Relaxed structures: P42/mnm GeO2(110) on Fm-3m SrS(100)

2 cells of GeO2(110) on 2 of SrS(100), with [1-10] along [001]; the film is strained by +4.8% and −3.2% in the plane and −1.4% along its normal. The learned potential PET-MAD placed the film on the substrate, for up to three pairs of terminations. DFT then relaxed up to 6 Å on each side of the interface, with the rest of the substrate held and the rest of the film rigid, and the same atoms of each slab alone.

The interface (24 Ge, 48 O, 12 S and 12 Sr atoms), relaxed in r2SCAN+rVV10:
96
Lattice="4.2603 4.2603 0 -4.2603 4.2603 0 0 0 50.4" pbc="T T F"
S 0.004 0.003 7.415
S 0.004 4.264 7.415
Sr -2.126 2.133 7.461
Sr -2.126 6.393 7.461
S -2.127 2.134 10.418
S 2.133 2.134 10.418
Sr -4.255 4.264 10.402
Sr 0.005 4.264 10.402
S 0 0 13.425
Sr -2.13 2.13 13.425
Sr 2.13 2.13 13.425
S 0 4.26 13.425
Sr 0 0 16.437
S -2.13 2.13 16.437
S 2.13 2.13 16.437
Sr 0 4.26 16.437
S -0.003 4.261 19.439
Sr 2.127 6.392 19.392
Sr 2.126 2.13 19.502
S 4.256 4.261 19.466
S -2.137 2.137 22.219
Sr -0.006 4.265 22.377
Sr 4.251 4.263 22.634
S 2.123 2.129 22.706
O 3.211 5.27 24.871
O 0.989 7.51 24.87
Ge 2.097 6.387 25.806
O -0.836 3.457 25.881
O 0.769 5.056 25.876
O 1.293 1.322 26.023
O 2.899 2.934 26.023
Ge 4.227 4.257 26.049
Ge 1.042 3.181 26.203
Ge -1.108 5.336 26.202
O 3.163 5.338 27.285
O 1.043 7.451 27.285
O 1.016 3.206 27.988
O -1.088 5.309 27.99
Ge 3.158 5.335 29.131
Ge 1.037 7.454 29.131
O 0.806 0.844 29.169
Ge 2.098 2.132 29.22
O -1.326 2.971 29.181
O 3.388 3.426 29.176
Ge -0.032 4.262 29.219
O 1.26 5.557 29.184
O 1.033 3.196 30.37
O -1.097 5.327 30.37
O 3.163 5.327 31.036
O 1.033 7.457 31.036
O 1.268 1.297 32.236
O 2.926 2.965 32.235
Ge 1.033 3.196 32.237
O -0.862 3.427 32.236
Ge 4.227 4.261 32.236
O 0.795 5.096 32.235
Ge -1.097 5.326 32.237
Ge 2.097 6.391 32.236
O 3.163 5.327 33.438
O 1.033 7.457 33.438
O 1.033 3.197 34.104
O -1.098 5.327 34.104
O 0.795 0.835 35.303
Ge 2.097 2.131 35.304
O -1.335 2.965 35.303
O 3.398 3.427 35.304
Ge -0.033 4.261 35.304
Ge 3.163 5.326 35.305
O 1.268 5.557 35.304
Ge 1.033 7.456 35.305
O 1.033 3.196 36.506
O -1.097 5.327 36.506
O 3.163 5.327 37.172
O 1.033 7.457 37.172
Ge 4.227 4.26 38.307
Ge 2.097 6.39 38.307
O 1.256 1.289 38.363
O 2.938 2.971 38.365
Ge 1.032 3.195 38.42
O -0.874 3.419 38.363
O 0.808 5.101 38.365
Ge -1.098 5.325 38.42
O 3.163 5.326 39.542
O 1.032 7.456 39.542
O 1.03 3.192 40.262
O -1.101 5.322 40.262
Ge 3.163 5.325 41.314
Ge 1.033 7.455 41.314
O 0.762 0.794 41.617
O -1.368 2.924 41.617
O 3.433 3.466 41.608
O 1.303 5.596 41.608
Ge 2.098 2.13 41.658
Ge -0.033 4.261 41.658
O 1.034 3.197 42.689
O -1.096 5.328 42.689

The strained slab of P42/mnm GeO2(110) alone (24 Ge and 48 O atoms), relaxed in r2SCAN+rVV10:
72
Lattice="4.2603 4.2603 0 -4.2603 4.2603 0 0 0 32" pbc="T T F"
O 3.148 5.334 7.078
O 1.018 7.463 7.078
Ge 4.212 4.267 8.102
Ge 2.082 6.398 8.103
O 1.285 1.341 8.178
O 2.878 2.934 8.177
O -0.845 3.471 8.179
O 0.749 5.065 8.178
Ge 1.017 3.203 8.46
Ge -1.114 5.333 8.46
O 3.146 5.332 9.505
O 1.016 7.462 9.505
O 1.016 3.202 10.23
O -1.113 5.331 10.23
Ge 3.147 5.331 11.343
Ge 1.016 7.462 11.343
O 0.792 0.847 11.404
O -1.339 2.977 11.405
O 3.371 3.426 11.405
O 1.242 5.556 11.406
Ge 2.082 2.136 11.461
Ge -0.048 4.266 11.462
O 1.017 3.201 12.601
O -1.113 5.331 12.601
O 3.147 5.332 13.266
O 1.017 7.462 13.266
O 1.252 1.301 14.467
O 2.91 2.97 14.465
Ge 1.017 3.2 14.467
O -0.878 3.431 14.467
Ge 4.211 4.266 14.467
O 0.78 5.1 14.465
Ge -1.113 5.33 14.467
Ge 2.081 6.396 14.467
O 3.147 5.331 15.668
O 1.017 7.461 15.668
O 1.017 3.202 16.334
O -1.113 5.332 16.334
O 0.779 0.84 17.533
Ge 2.081 2.135 17.535
O -1.351 2.97 17.533
O 3.382 3.431 17.535
Ge -0.049 4.266 17.535
Ge 3.147 5.33 17.535
O 1.252 5.561 17.535
Ge 1.017 7.46 17.535
O 1.017 3.201 18.736
O -1.113 5.331 18.736
O 3.147 5.332 19.402
O 1.017 7.462 19.402
Ge 4.211 4.265 20.538
Ge 2.081 6.395 20.538
O 1.24 1.294 20.593
O 2.922 2.976 20.596
O -0.89 3.424 20.593
O 0.792 5.106 20.596
Ge 1.016 3.199 20.651
Ge -1.114 5.329 20.651
O 3.147 5.33 21.772
O 1.016 7.461 21.772
O 1.014 3.196 22.493
O -1.116 5.327 22.493
Ge 3.148 5.329 23.545
Ge 1.017 7.459 23.545
O 0.746 0.799 23.848
O -1.384 2.929 23.848
O 3.417 3.47 23.838
O 1.287 5.601 23.838
Ge 2.082 2.135 23.888
Ge -0.048 4.265 23.888
O 1.018 3.202 24.92
O -1.112 5.332 24.92
